Relaxed structures: P63/mcm Ti5Si3(10-10) on P63/mmc Ru2B3(10-10)

3 cells of Ti5Si3(10-10) on 3 of Ru2B3(10-10), with [1-213] along [1-210]; the film is strained by +1.5% and −3.7% in the plane and +1.2% along its normal. The learned potential PET-MAD placed the film on the substrate, for up to three pairs of terminations. DFT then relaxed up to 6 Å on each side of the interface, with the rest of the substrate held and the rest of the film rigid, and the same atoms of each slab alone.

The interface (90 B, 60 Ru, 36 Si and 60 Ti atoms), relaxed in r2SCAN+rVV10:
246
Lattice="8.7211 0 0 0 12.7603 0 0 0 38.4" pbc="T T F"
B 0 6.754 7.344
B 2.907 6.754 7.344
B 5.814 6.754 7.344
B 0.002 12.387 7.346
B 2.909 12.387 7.346
B 5.816 12.387 7.346
Ru 0 1.749 7.377
Ru 2.907 1.749 7.377
Ru 5.814 1.749 7.377
Ru 0 4.63 7.374
Ru 2.907 4.63 7.374
Ru 5.814 4.63 7.374
B 0.003 9.571 7.365
B 2.91 9.571 7.365
B 5.818 9.571 7.365
B 1.455 3.19 7.914
B 4.362 3.19 7.914
B 7.269 3.19 7.914
B 1.455 0.349 7.989
B 4.362 0.349 7.989
B 7.269 0.349 7.989
B 1.454 6.03 7.989
B 4.361 6.03 7.989
B 7.268 6.03 7.989
Ru 1.456 8.182 8.058
Ru 4.363 8.182 8.058
Ru 7.27 8.182 8.058
Ru 1.454 10.957 8.06
Ru 4.361 10.957 8.06
Ru 7.268 10.957 8.06
B 1.453 6.778 9.734
B 4.36 6.778 9.734
B 7.267 6.778 9.734
B 1.454 12.365 9.735
B 4.361 12.365 9.735
B 7.268 12.365 9.735
Ru 1.453 1.782 9.752
Ru 4.36 1.782 9.752
Ru 7.267 1.782 9.752
Ru 1.453 4.598 9.752
Ru 4.36 4.598 9.752
Ru 7.267 4.598 9.752
B 1.454 9.569 9.765
B 4.361 9.569 9.765
B 7.268 9.569 9.765
B 0.001 0.384 10.573
B 2.908 0.384 10.573
B 5.815 0.384 10.573
B 0 3.191 10.578
B 2.907 3.191 10.578
B 5.814 3.191 10.578
B 0 5.998 10.573
B 2.907 5.998 10.573
B 5.814 5.998 10.573
Ru 0.001 8.17 10.597
Ru 2.908 8.17 10.597
Ru 5.815 8.17 10.597
Ru 0 10.968 10.598
Ru 2.907 10.968 10.598
Ru 5.814 10.968 10.598
Ru 0 1.786 12.252
Ru 2.907 1.786 12.252
Ru 5.814 1.786 12.252
Ru 0 4.594 12.252
Ru 2.907 4.594 12.252
Ru 5.814 4.594 12.252
B 0 6.772 12.252
B 2.907 6.772 12.252
B 5.814 6.772 12.252
B 0 9.57 12.252
B 2.907 9.57 12.252
B 5.814 9.57 12.252
B 0 12.368 12.252
B 2.907 12.368 12.252
B 5.814 12.368 12.252
B 1.454 0.392 13.092
B 4.361 0.392 13.092
B 7.268 0.392 13.092
B 1.454 3.19 13.092
B 4.361 3.19 13.092
B 7.268 3.19 13.092
B 1.454 5.988 13.092
B 4.361 5.988 13.092
B 7.268 5.988 13.092
Ru 1.454 8.166 13.092
Ru 4.361 8.166 13.092
Ru 7.268 8.166 13.092
Ru 1.454 10.974 13.092
Ru 4.361 10.974 13.092
Ru 7.268 10.974 13.092
Ru 4.363 1.787 14.748
Ru 1.46 4.594 14.735
Ru 4.351 4.595 14.732
Ru 1.454 1.788 14.752
Ru 7.269 1.786 14.766
Ru 7.267 4.591 14.753
B 1.459 6.776 14.762
B 4.356 6.775 14.765
B 7.271 6.77 14.769
B 1.449 9.581 14.787
B 4.371 9.581 14.789
B 7.271 9.584 14.789
B 1.451 12.374 14.781
B 4.369 12.372 14.78
B 7.27 12.372 14.782
B 2.907 3.183 15.547
B 2.911 0.398 15.621
B 5.813 0.394 15.646
B 8.72 0.403 15.649
B 0.006 3.199 15.588
B 5.805 3.176 15.585
B 0.02 5.996 15.595
B 2.903 5.989 15.609
B 5.801 5.997 15.595
Ru 2.914 8.161 15.584
Ru 5.818 8.161 15.605
Ru 8.72 8.17 15.585
Ru 2.902 10.984 15.597
Ru 5.834 10.985 15.61
Ru 8.72 10.994 15.633
Ru 0.079 4.591 17.232
Ru 2.896 4.552 17.25
Ru 5.749 4.589 17.195
Ru 0.013 1.829 17.273
Ru 2.92 1.834 17.26
Ru 5.783 1.815 17.294
B 0.08 6.73 17.274
B 2.871 6.704 17.305
B 5.788 6.707 17.308
B 5.842 9.547 17.34
B 2.921 9.563 17.326
B 8.706 9.626 17.348
B 2.931 12.432 17.318
B 5.812 12.45 17.354
B 8.702 12.456 17.358
B 7.324 5.944 18.011
Ru 1.461 8.197 18.02
Ru 4.372 10.94 18.03
B 1.485 0.484 18.087
B 4.294 5.899 18.141
Ru 4.343 8.087 18.104
Ru 7.306 8.109 18.096
Ru 1.476 11.033 18.14
B 4.353 0.398 18.193
B 7.248 0.626 18.18
Ru 7.237 11.06 18.192
B 1.472 5.959 18.264
B 4.405 3.124 18.41
B 1.382 3.184 18.424
B 7.229 4.397 18.606
Ti 0.066 0.224 19.783
Ti 2.886 1.291 19.781
Ti 7.293 2.654 19.837
Ti 2.902 4.574 19.76
Ti 5.869 5.691 19.758
Ti 5.827 9.091 19.92
Ti 0.045 9.738 19.911
Ti 5.761 0.727 20.037
Ti 0.002 5.039 20.017
Ti 2.918 9.401 20.087
Ti 1.48 7.196 20.335
Ti 4.345 11.498 20.363
Si 1.041 2.754 20.6
Si 4.802 3.173 20.573
Si 4.003 7.116 20.562
Si 7.657 7.442 20.617
Si 6.956 11.302 20.73
Si 1.839 11.589 20.755
Si 7.629 1.015 21.983
Si 6.882 4.817 21.982
Si 1.778 5.233 22.029
Si 4.016 0.666 22.057
Si 1.157 9.178 22.092
Si 4.675 9.511 22.111
Ti 4.346 5.111 22.332
Ti 1.468 0.829 22.383
Ti 2.917 2.959 22.42
Ti 5.825 7.205 22.417
Ti 7.282 9.337 22.445
Ti 0.019 11.469 22.509
Ti 5.822 2.461 22.909
Ti 8.711 3.432 22.926
Ti 8.72 6.717 22.938
Ti 2.907 7.666 22.973
Ti 5.805 11.954 22.98
Ti 2.937 10.995 23.071
Ti 3.736 0.849 24.591
Ti 7.891 0.865 24.567
Si 1.547 2.316 24.57
Si 4.282 3.626 24.56
Ti 2.078 5.081 24.575
Ti 6.654 5.064 24.56
Si 4.475 6.543 24.575
Si 7.171 7.836 24.586
Ti 0.818 9.339 24.606
Ti 5.015 9.335 24.614
Si 7.364 10.826 24.601
Si 1.358 12.159 24.606
Ti 5.808 2.46 26.238
Ti 0.015 3.471 26.235
Ti 8.715 6.713 26.238
Ti 2.922 7.724 26.235
Ti 2.901 10.967 26.238
Ti 5.829 11.978 26.235
Ti 1.459 0.838 26.727
Ti 2.911 2.966 26.721
Ti 4.366 5.092 26.727
Ti 5.818 7.219 26.721
Ti 7.273 9.345 26.727
Ti 0.004 11.472 26.721
Si 3.954 0.599 27.147
Si 7.685 1.08 27.147
Si 6.861 4.852 27.147
Si 1.871 5.334 27.147
Si 1.047 9.105 27.147
Si 4.778 9.587 27.147
Si 1.057 2.717 28.518
Si 4.765 3.213 28.518
Si 3.965 6.97 28.518
Si 7.672 7.467 28.518
Si 6.872 11.223 28.518
Si 1.858 11.72 28.518
Ti 5.819 0.838 28.899
Ti 0.005 5.091 28.899
Ti 2.912 9.345 28.899
Ti 7.272 2.965 29.003
Ti 1.457 7.218 29.003
Ti 4.364 11.472 29.003
Ti 8.697 0.318 29.484
Ti 2.941 1.357 29.483
Ti 2.883 4.571 29.484
Ti 5.848 5.611 29.483
Ti 5.79 8.825 29.484
Ti 0.034 9.864 29.483
Ti 0.738 2.906 30.965
Ti 5.084 3.028 30.964
Ti 3.645 7.159 30.965
Ti 7.991 7.281 30.964
Ti 6.552 11.412 30.965
Ti 2.177 11.535 30.964
Si 4.566 0.333 31.125
Si 7.072 1.349 31.125
Si 7.473 4.586 31.125
Si 1.258 5.603 31.125
Si 1.659 8.84 31.125
Si 4.165 9.856 31.125

The strained slab of P63/mcm Ti5Si3(10-10) alone (36 Si and 60 Ti atoms), relaxed in r2SCAN+rVV10:
96
Lattice="8.7211 0 0 0 12.7603 0 0 0 25.6" pbc="T T F"
Ti 8.665 0.446 7.159
Ti 2.989 1.309 7.159
Ti 2.851 4.7 7.159
Ti 5.895 5.563 7.158
Ti 5.758 8.953 7.159
Ti 0.082 9.816 7.159
Ti 5.825 0.877 7.559
Ti 7.28 3.004 7.641
Ti 0.011 5.131 7.558
Ti 1.466 7.256 7.642
Ti 2.918 9.384 7.558
Ti 4.373 11.51 7.641
Si 1.089 2.784 7.83
Si 4.751 3.225 7.831
Si 3.996 7.037 7.83
Si 7.657 7.479 7.831
Si 6.903 11.29 7.829
Si 1.844 11.732 7.832
Si 4.009 0.664 9.389
Si 7.641 1.088 9.389
Si 6.916 4.918 9.389
Si 1.827 5.34 9.389
Si 1.103 9.172 9.389
Si 4.734 9.594 9.389
Ti 1.465 0.877 9.68
Ti 2.92 3.003 9.721
Ti 4.372 5.131 9.68
Ti 5.826 7.257 9.721
Ti 7.279 9.384 9.68
Ti 0.012 11.51 9.72
Ti 5.814 2.526 10.252
Ti 0.023 3.481 10.252
Ti 0 6.779 10.252
Ti 2.93 7.734 10.252
Ti 2.907 11.032 10.253
Ti 5.838 11.987 10.251
Ti 3.725 0.872 11.898
Ti 7.926 0.882 11.898
Si 1.571 2.36 11.881
Si 4.266 3.648 11.881
Ti 2.111 5.136 11.898
Ti 6.632 5.126 11.898
Si 4.478 6.613 11.881
Si 7.173 7.901 11.881
Ti 0.818 9.379 11.898
Ti 5.019 9.389 11.898
Si 7.385 10.867 11.881
Si 1.359 12.155 11.881
Ti 5.814 2.499 13.538
Ti 0.021 3.51 13.535
Ti 0 6.752 13.538
Ti 2.928 7.763 13.535
Ti 2.907 11.006 13.538
Ti 5.835 12.017 13.535
Ti 1.465 0.877 14.027
Ti 2.917 3.005 14.021
Ti 4.372 5.131 14.027
Ti 5.824 7.258 14.021
Ti 7.279 9.384 14.027
Ti 0.01 11.511 14.021
Si 3.96 0.637 14.446
Si 7.691 1.119 14.446
Si 6.867 4.891 14.446
Si 1.877 5.373 14.446
Si 1.053 9.144 14.446
Si 4.784 9.626 14.446
Si 1.063 2.756 15.818
Si 4.77 3.252 15.818
Si 3.97 7.009 15.818
Si 7.677 7.506 15.818
Si 6.877 11.262 15.818
Si 1.863 11.759 15.818
Ti 5.825 0.877 16.199
Ti 0.011 5.13 16.199
Ti 2.918 9.383 16.199
Ti 7.277 3.004 16.303
Ti 1.463 7.257 16.303
Ti 4.37 11.511 16.303
Ti 8.703 0.357 16.784
Ti 2.947 1.396 16.783
Ti 2.889 4.61 16.784
Ti 5.854 5.65 16.783
Ti 5.796 8.864 16.784
Ti 0.04 9.903 16.783
Ti 0.744 2.945 18.265
Ti 5.09 3.067 18.264
Ti 3.651 7.198 18.265
Ti 7.997 7.32 18.264
Ti 6.558 11.451 18.265
Ti 2.183 11.573 18.264
Si 4.572 0.372 18.425
Si 7.078 1.388 18.425
Si 7.479 4.625 18.425
Si 1.264 5.641 18.425
Si 1.665 8.879 18.425
Si 4.171 9.895 18.425

The interface (90 B, 60 Ru, 36 Si and 60 Ti atoms), relaxed in r2SCAN+rVV10:
246
Lattice="8.7211 0 0 0 12.7603 0 0 0 38.4" pbc="T T F"
B 0 6.754 7.232
B 2.907 6.754 7.232
B 5.814 6.754 7.232
B 0.002 12.387 7.234
B 2.909 12.387 7.234
B 5.816 12.387 7.234
Ru 0 1.749 7.265
Ru 2.907 1.749 7.265
Ru 5.814 1.749 7.265
Ru 0 4.63 7.262
Ru 2.907 4.63 7.262
Ru 5.814 4.63 7.262
B 0.003 9.571 7.253
B 2.91 9.571 7.253
B 5.818 9.571 7.253
B 1.455 3.19 7.802
B 4.362 3.19 7.802
B 7.269 3.19 7.802
B 1.455 0.349 7.877
B 4.362 0.349 7.877
B 7.269 0.349 7.877
B 1.454 6.03 7.876
B 4.361 6.03 7.876
B 7.268 6.03 7.876
Ru 1.456 8.182 7.946
Ru 4.363 8.182 7.946
Ru 7.27 8.182 7.946
Ru 1.454 10.957 7.948
Ru 4.361 10.957 7.948
Ru 7.268 10.957 7.948
Ru 1.453 1.782 9.64
Ru 4.36 1.782 9.64
Ru 7.267 1.782 9.64
Ru 1.453 4.598 9.639
Ru 4.36 4.598 9.639
Ru 7.267 4.598 9.639
B 1.453 6.778 9.622
B 4.36 6.778 9.622
B 7.267 6.778 9.622
B 1.454 12.365 9.623
B 4.361 12.365 9.623
B 7.268 12.365 9.623
B 1.454 9.569 9.653
B 4.361 9.569 9.653
B 7.268 9.569 9.653
B 0.001 0.384 10.461
B 2.908 0.384 10.461
B 5.815 0.384 10.461
B 0 3.191 10.466
B 2.907 3.191 10.466
B 5.814 3.191 10.466
B 0 5.998 10.461
B 2.907 5.998 10.461
B 5.814 5.998 10.461
Ru 0.001 8.17 10.485
Ru 2.908 8.17 10.485
Ru 5.815 8.17 10.485
Ru 0 10.968 10.486
Ru 2.907 10.968 10.486
Ru 5.814 10.968 10.486
Ru 0 1.786 12.14
Ru 2.907 1.786 12.14
Ru 5.814 1.786 12.14
Ru 0 4.594 12.14
Ru 2.907 4.594 12.14
Ru 5.814 4.594 12.14
B 0 6.772 12.14
B 2.907 6.772 12.14
B 5.814 6.772 12.14
B 0 9.57 12.14
B 2.907 9.57 12.14
B 5.814 9.57 12.14
B 0 12.368 12.14
B 2.907 12.368 12.14
B 5.814 12.368 12.14
B 1.454 0.392 12.98
B 4.361 0.392 12.98
B 7.268 0.392 12.98
B 1.454 3.19 12.98
B 4.361 3.19 12.98
B 7.268 3.19 12.98
B 1.454 5.988 12.98
B 4.361 5.988 12.98
B 7.268 5.988 12.98
Ru 1.454 8.166 12.98
Ru 4.361 8.166 12.98
Ru 7.268 8.166 12.98
Ru 1.454 10.974 12.98
Ru 4.361 10.974 12.98
Ru 7.268 10.974 12.98
B 1.453 6.752 14.645
B 4.372 6.759 14.649
B 1.454 9.57 14.642
B 4.36 9.569 14.645
B 7.269 9.57 14.644
Ru 1.455 1.792 14.676
Ru 4.366 1.799 14.686
Ru 7.261 1.791 14.679
Ru 1.459 4.58 14.654
Ru 4.371 4.585 14.655
Ru 7.261 4.581 14.654
B 7.272 6.754 14.65
B 1.453 12.388 14.655
B 4.361 12.395 14.659
B 7.265 12.39 14.659
Ru 0.011 8.148 15.448
Ru 5.823 8.165 15.45
Ru 0.001 10.983 15.437
Ru 2.905 10.985 15.442
Ru 5.815 10.995 15.441
B -0.001 0.415 15.537
B 2.905 0.424 15.534
B 5.812 0.427 15.544
B 8.714 3.143 15.513
B 2.915 3.163 15.543
B 0.001 5.974 15.48
B 2.914 5.974 15.472
B 5.826 5.984 15.501
Ru 2.899 8.152 15.451
B 5.817 3.19 15.583
Ru 8.705 4.536 17.134
B 0.014 9.51 17.103
B 2.885 9.5 17.122
B 5.831 9.538 17.119
Ru 2.966 4.574 17.177
B 0.014 6.731 17.176
B 2.886 6.754 17.164
B 5.913 6.814 17.18
B 0.027 12.386 17.189
B 2.893 12.397 17.173
B 5.823 12.422 17.206
Ru 0.01 1.783 17.293
Ru 2.882 1.804 17.313
Ru 5.814 1.848 17.318
Ru 5.831 4.617 17.253
B 4.399 6.062 17.715
Ru 1.466 10.931 17.849
Ru 4.358 10.981 17.82
B 1.439 5.844 17.934
Ru 7.28 10.982 17.859
B 4.347 0.33 18.042
B 7.384 6.014 18.049
Ru 1.462 8.079 18.036
Ru 4.367 8.155 17.979
Ru 7.318 8.205 17.967
B 1.478 0.298 18.145
B 7.261 0.35 18.056
B 1.379 3.287 18.196
B 4.366 3.314 18.307
B 7.261 3.348 18.271
Si 3.934 1.517 19.618
Si 7.527 1.739 19.583
Si 6.709 5.496 19.831
Si 0.844 9.75 19.761
Ti 8.632 12.212 19.84
Ti 1.373 1.663 19.942
Ti 2.808 3.743 19.94
Ti 4.208 5.744 19.901
Si 1.703 6.213 19.868
Si 4.41 10.021 19.863
Ti 0.011 4.132 19.981
Ti 5.721 12.555 19.952
Ti 7.01 9.969 20.081
Ti 2.686 11.876 20.139
Ti 5.578 7.804 20.195
Ti 5.692 3.243 20.267
Ti 8.366 7.419 20.395
Ti 2.701 8.385 20.776
Si 7.166 11.663 22.039
Si 1.213 0.035 22.058
Ti 3.589 1.504 22.126
Ti 7.741 1.607 22.119
Si 1.367 3.095 22.086
Si 4.157 4.308 22.122
Ti 6.514 5.746 22.237
Ti 1.916 5.784 22.248
Si 4.264 7.127 22.243
Si 7.014 8.501 22.212
Ti 0.606 10.053 22.183
Ti 4.829 10.068 22.242
Ti 5.633 3.149 23.82
Ti 8.57 4.163 23.809
Ti 8.57 7.417 23.823
Ti 2.756 8.399 23.844
Ti 2.724 11.662 23.788
Ti 5.662 12.679 23.804
Ti 8.567 12.186 24.233
Ti 1.293 1.541 24.254
Ti 2.743 3.646 24.252
Ti 5.648 7.911 24.304
Ti 7.103 10.073 24.272
Ti 4.203 5.748 24.366
Si 3.803 1.309 24.718
Si 7.501 1.759 24.719
Si 6.71 5.562 24.718
Si 1.687 6.013 24.719
Si 0.896 9.816 24.718
Si 4.594 10.266 24.719
Si 0.897 3.438 26.118
Si 4.593 3.884 26.119
Si 3.804 7.691 26.118
Si 7.5 8.138 26.119
Si 6.711 11.944 26.118
Si 1.686 12.391 26.119
Ti 5.651 1.534 26.528
Ti 7.106 3.661 26.511
Ti 8.558 5.788 26.528
Ti 1.292 7.914 26.511
Ti 2.744 10.041 26.528
Ti 4.199 12.168 26.511
Ti 8.553 1.034 27.021
Ti 2.75 2.029 27.02
Ti 2.739 5.288 27.021
Ti 5.657 6.283 27.02
Ti 5.646 9.541 27.021
Ti 8.564 10.536 27.02
Ti 0.683 3.63 28.632
Ti 4.806 3.689 28.633
Ti 3.59 7.883 28.632
Ti 7.713 7.942 28.633
Ti 6.497 12.137 28.632
Ti 1.899 12.196 28.633
Si 4.301 0.913 28.672
Si 7.003 2.158 28.671
Si 7.208 5.166 28.672
Si 1.189 6.411 28.671
Si 1.394 9.42 28.672
Si 4.096 10.665 28.671
Ti 8.542 1.054 30.36
Ti 2.768 2.027 30.359
Ti 2.728 5.307 30.36
Ti 5.675 6.281 30.359
Ti 5.635 9.561 30.36
Ti 8.582 10.534 30.359
Ti 5.652 1.539 30.826
Ti 7.104 3.664 30.8
Ti 8.559 5.793 30.826
Ti 1.29 7.918 30.8
Ti 2.745 10.046 30.826
Ti 4.197 12.171 30.8
Si 0.884 3.468 31.206
Si 4.606 3.863 31.205
Si 3.791 7.721 31.206
Si 7.513 8.117 31.205
Si 6.698 11.975 31.206
Si 1.698 12.37 31.205

The strained slab of P63/mcm Ti5Si3(10-10) alone (36 Si and 60 Ti atoms), relaxed in r2SCAN+rVV10:
96
Lattice="8.7211 0 0 0 12.7603 0 0 0 25.6" pbc="T T F"
Si 3.827 1.336 6.986
Si 7.53 1.755 6.986
Si 6.734 5.59 6.986
Si 1.716 6.008 6.985
Si 0.921 9.843 6.986
Si 4.623 10.262 6.985
Ti 1.318 1.543 7.417
Ti 2.77 3.672 7.372
Ti 4.224 5.796 7.417
Ti 5.677 7.926 7.372
Ti 7.132 10.05 7.417
Ti 8.585 12.179 7.373
Ti 5.666 3.186 7.868
Ti 8.598 4.157 7.867
Ti 8.573 7.439 7.868
Ti 2.785 8.41 7.867
Ti 2.76 11.693 7.868
Ti 5.691 12.664 7.868
Si 1.211 0.026 9.527
Si 1.424 3.059 9.527
Si 4.118 4.28 9.528
Si 4.331 7.312 9.527
Si 7.026 8.534 9.527
Si 7.238 11.565 9.527
Ti 3.599 1.522 9.568
Ti 7.758 1.563 9.568
Ti 1.943 5.817 9.568
Ti 6.506 5.775 9.568
Ti 0.692 10.028 9.568
Ti 4.85 10.069 9.568
Ti 5.667 3.171 11.197
Ti 8.596 4.166 11.197
Ti 8.573 7.424 11.197
Ti 2.782 8.42 11.197
Ti 2.76 11.677 11.197
Ti 5.689 12.673 11.197
Ti 1.317 1.542 11.683
Ti 2.771 3.669 11.679
Ti 4.224 5.796 11.684
Ti 5.678 7.922 11.678
Ti 7.131 10.049 11.684
Ti 8.585 12.175 11.679
Si 3.829 1.317 12.101
Si 7.527 1.767 12.102
Si 6.736 5.57 12.101
Si 1.713 6.02 12.102
Si 0.922 9.823 12.101
Si 4.62 10.274 12.102
Si 0.922 3.445 13.501
Si 4.619 3.892 13.502
Si 3.829 7.699 13.501
Si 7.526 8.145 13.502
Si 6.736 11.952 13.501
Si 1.712 12.399 13.502
Ti 5.677 1.542 13.911
Ti 7.131 3.668 13.894
Ti 8.584 5.796 13.911
Ti 1.317 7.922 13.894
Ti 2.769 10.049 13.911
Ti 4.224 12.175 13.894
Ti 8.579 1.042 14.404
Ti 2.776 2.037 14.403
Ti 2.765 5.295 14.404
Ti 5.683 6.29 14.403
Ti 5.672 9.549 14.404
Ti 8.59 10.544 14.403
Ti 0.709 3.638 16.015
Ti 4.832 3.697 16.016
Ti 3.616 7.891 16.015
Ti 7.739 7.95 16.016
Ti 6.523 12.145 16.015
Ti 1.925 12.204 16.016
Si 4.327 0.92 16.055
Si 7.029 2.166 16.055
Si 7.234 5.174 16.055
Si 1.215 6.419 16.055
Si 1.42 9.427 16.055
Si 4.122 10.673 16.055
Ti 8.568 1.062 17.743
Ti 2.794 2.035 17.742
Ti 2.754 5.315 17.743
Ti 5.701 6.289 17.742
Ti 5.661 9.569 17.743
Ti 8.608 10.542 17.742
Ti 5.678 1.547 18.209
Ti 7.13 3.672 18.183
Ti 8.585 5.8 18.209
Ti 1.316 7.925 18.183
Ti 2.771 10.054 18.209
Ti 4.223 12.179 18.183
Si 0.91 3.475 18.589
Si 4.631 3.871 18.588
Si 3.817 7.729 18.589
Si 7.538 8.124 18.588
Si 6.724 11.982 18.589
Si 1.724 12.378 18.588

The interface (90 B, 60 Ru, 36 Si and 60 Ti atoms), relaxed in r2SCAN+rVV10:
246
Lattice="8.7211 0 0 0 12.7603 0 0 0 38.4" pbc="T T F"
Ru 0 1.749 7.389
Ru 2.907 1.749 7.389
Ru 5.814 1.749 7.389
Ru 0 4.63 7.386
Ru 2.907 4.63 7.386
Ru 5.814 4.63 7.386
B 0 6.754 7.356
B 2.907 6.754 7.356
B 5.814 6.754 7.356
B 0.003 9.571 7.377
B 2.91 9.571 7.377
B 5.818 9.571 7.377
B 0.002 12.387 7.359
B 2.909 12.387 7.359
B 5.816 12.387 7.359
B 1.455 3.19 7.926
B 4.362 3.19 7.926
B 7.269 3.19 7.926
B 1.455 0.349 8.001
B 4.362 0.349 8.001
B 7.269 0.349 8.001
B 1.454 6.03 8.001
B 4.361 6.03 8.001
B 7.268 6.03 8.001
Ru 1.456 8.182 8.07
Ru 4.363 8.182 8.07
Ru 7.27 8.182 8.07
Ru 1.454 10.957 8.072
Ru 4.361 10.957 8.072
Ru 7.268 10.957 8.072
B 1.453 6.778 9.746
B 4.36 6.778 9.746
B 7.267 6.778 9.746
B 1.454 12.365 9.747
B 4.361 12.365 9.747
B 7.268 12.365 9.747
Ru 1.453 1.782 9.764
Ru 4.36 1.782 9.764
Ru 7.267 1.782 9.764
Ru 1.453 4.598 9.764
Ru 4.36 4.598 9.764
Ru 7.267 4.598 9.764
B 1.454 9.569 9.777
B 4.361 9.569 9.777
B 7.268 9.569 9.777
B 0.001 0.384 10.585
B 2.908 0.384 10.585
B 5.815 0.384 10.585
B 0 3.191 10.59
B 2.907 3.191 10.59
B 5.814 3.191 10.59
B 0 5.998 10.585
B 2.907 5.998 10.585
B 5.814 5.998 10.585
Ru 0.001 8.17 10.609
Ru 2.908 8.17 10.609
Ru 5.815 8.17 10.609
Ru 0 10.968 10.61
Ru 2.907 10.968 10.61
Ru 5.814 10.968 10.61
Ru 0 1.786 12.265
Ru 2.907 1.786 12.265
Ru 5.814 1.786 12.265
Ru 0 4.594 12.265
Ru 2.907 4.594 12.265
Ru 5.814 4.594 12.265
B 0 6.772 12.265
B 2.907 6.772 12.265
B 5.814 6.772 12.265
B 0 9.57 12.265
B 2.907 9.57 12.265
B 5.814 9.57 12.265
B 0 12.368 12.265
B 2.907 12.368 12.265
B 5.814 12.368 12.265
B 1.454 0.392 13.104
B 4.361 0.392 13.104
B 7.268 0.392 13.104
B 1.454 3.19 13.104
B 4.361 3.19 13.104
B 7.268 3.19 13.104
B 1.454 5.988 13.104
B 4.361 5.988 13.104
B 7.268 5.988 13.104
Ru 1.454 8.166 13.104
Ru 4.361 8.166 13.104
Ru 7.268 8.166 13.104
Ru 1.454 10.974 13.104
Ru 4.361 10.974 13.104
Ru 7.268 10.974 13.104
Ru 1.46 1.785 14.774
Ru 4.362 1.785 14.768
Ru 7.257 1.792 14.78
Ru 1.442 4.588 14.765
Ru 4.364 4.591 14.762
Ru 7.268 4.587 14.775
B 1.432 6.77 14.785
B 4.364 6.775 14.776
B 7.279 6.762 14.792
B 1.445 9.563 14.794
B 4.356 9.568 14.788
B 7.281 9.556 14.791
B 1.464 12.37 14.778
B 4.358 12.371 14.779
B 7.264 12.379 14.776
B 0.001 0.411 15.608
B 2.918 0.385 15.645
B 5.804 0.407 15.64
B 2.923 3.153 15.596
B 5.795 3.17 15.648
B 8.713 3.177 15.631
B 2.898 5.994 15.573
B 5.822 5.988 15.627
Ru 2.891 8.166 15.603
Ru 5.824 8.156 15.601
Ru 0.012 10.978 15.584
Ru 2.903 10.976 15.614
Ru 5.812 10.983 15.569
B 8.716 5.977 15.671
Ru 0.002 8.151 15.658
Ru 2.917 4.572 17.199
B 2.884 6.748 17.242
B 5.836 9.54 17.246
B 8.715 12.394 17.241
Ru 0.007 1.801 17.3
Ru 2.931 1.771 17.291
Ru 5.773 4.616 17.257
Ru 8.714 4.556 17.333
B 5.822 6.716 17.341
B 2.855 9.589 17.347
B 5.803 12.448 17.299
Ru 5.817 1.798 17.352
B 8.707 6.705 17.418
B 0.048 9.516 17.366
B 2.943 12.396 17.353
B 4.297 5.911 18.024
Ru 7.272 10.972 17.958
B 1.438 0.382 18.079
B 7.282 0.398 18.109
B 1.534 5.885 18.108
Ru 4.349 8.139 18.059
Ru 4.392 11.018 18.058
B 1.551 3.205 18.162
Ru 1.475 8.118 18.233
Ru 7.257 8.093 18.196
Ru 1.43 11.006 18.153
B 7.228 5.853 18.265
B 4.365 0.42 18.352
B 7.099 3.443 18.411
B 4.371 1.782 19.33
Si 0.064 3.329 19.646
Si 2.768 4.645 19.633
Si 8.607 12.713 19.693
Ti 2.113 1.716 19.829
Ti 6.64 1.726 19.862
Ti 0.337 6.133 19.905
Ti 5.451 6.055 19.882
Si 2.997 7.262 19.933
Ti 3.211 9.891 19.945
Si 5.93 11.248 19.927
Si 5.71 8.726 19.984
Ti 8.362 9.852 19.956
Ti 4.37 0.046 21.17
Ti 4.313 3.172 21.325
Ti 7.288 4.223 21.489
Ti 1.404 11.679 21.468
Ti 7.242 7.458 21.575
Ti 1.461 8.435 21.586
Ti 1.429 3.74 21.835
Ti 8.715 1.581 21.872
Ti 2.918 5.812 21.949
Ti 7.235 12.228 21.921
Ti 4.337 7.947 22.036
Ti 5.824 10.047 22.114
Si 2.515 1.344 22.333
Si 6.198 1.83 22.366
Si 5.407 5.581 22.415
Si 3.308 10.351 22.429
Si 0.405 6.065 22.457
Si 8.331 9.893 22.482
Si 3.288 3.903 23.735
Si 8.336 3.467 23.767
Si 2.486 7.692 23.832
Si 5.376 12.012 23.75
Si 0.36 12.427 23.764
Si 6.179 8.146 23.851
Ti 4.348 1.581 24.18
Ti 5.808 3.692 24.183
Ti 7.257 5.813 24.23
Ti 8.696 7.958 24.225
Ti 1.458 10.082 24.241
Ti 2.873 12.232 24.185
Ti 7.237 1.083 24.677
Ti 1.462 2.05 24.665
Ti 1.438 5.294 24.727
Ti 4.351 6.301 24.723
Ti 4.335 9.582 24.731
Ti 7.238 10.609 24.741
Si 3.005 0.932 26.35
Si 5.692 2.218 26.349
Ti 8.074 3.67 26.35
Si 5.912 5.186 26.35
Si 8.6 6.472 26.349
Ti 2.26 7.923 26.35
Si 0.098 9.439 26.35
Si 2.786 10.725 26.349
Ti 5.167 12.177 26.35
Ti 3.53 3.729 26.35
Ti 6.437 7.982 26.35
Ti 0.623 12.236 26.35
Ti 7.245 1.086 27.959
Ti 1.453 2.063 27.962
Ti 1.431 5.339 27.959
Ti 4.36 6.317 27.962
Ti 4.338 9.593 27.959
Ti 7.267 10.57 27.962
Ti 4.348 1.575 28.503
Ti 5.803 3.702 28.541
Ti 7.255 5.829 28.503
Ti 8.71 7.955 28.541
Ti 1.44 10.082 28.503
Ti 2.896 12.208 28.541
Si 8.338 3.475 28.858
Si 3.268 3.93 28.856
Si 2.524 7.729 28.858
Si 6.175 8.183 28.856
Si 5.431 11.982 28.858
Si 0.361 12.437 28.856
Si 2.519 1.363 30.383
Si 6.183 1.786 30.377
Si 5.426 5.617 30.383
Si 0.368 6.04 30.377
Si 8.333 9.87 30.383
Si 3.276 10.293 30.377
Ti 8.711 1.572 30.616
Ti 2.897 5.825 30.616
Ti 5.804 10.079 30.616
Ti 1.443 3.702 30.677
Ti 4.35 7.955 30.677
Ti 7.257 12.209 30.677
Ti 4.297 3.27 31.076
Ti 7.31 4.133 31.08
Ti 7.204 7.523 31.076
Ti 1.496 8.386 31.08
Ti 1.39 11.777 31.076
Ti 4.403 12.639 31.08
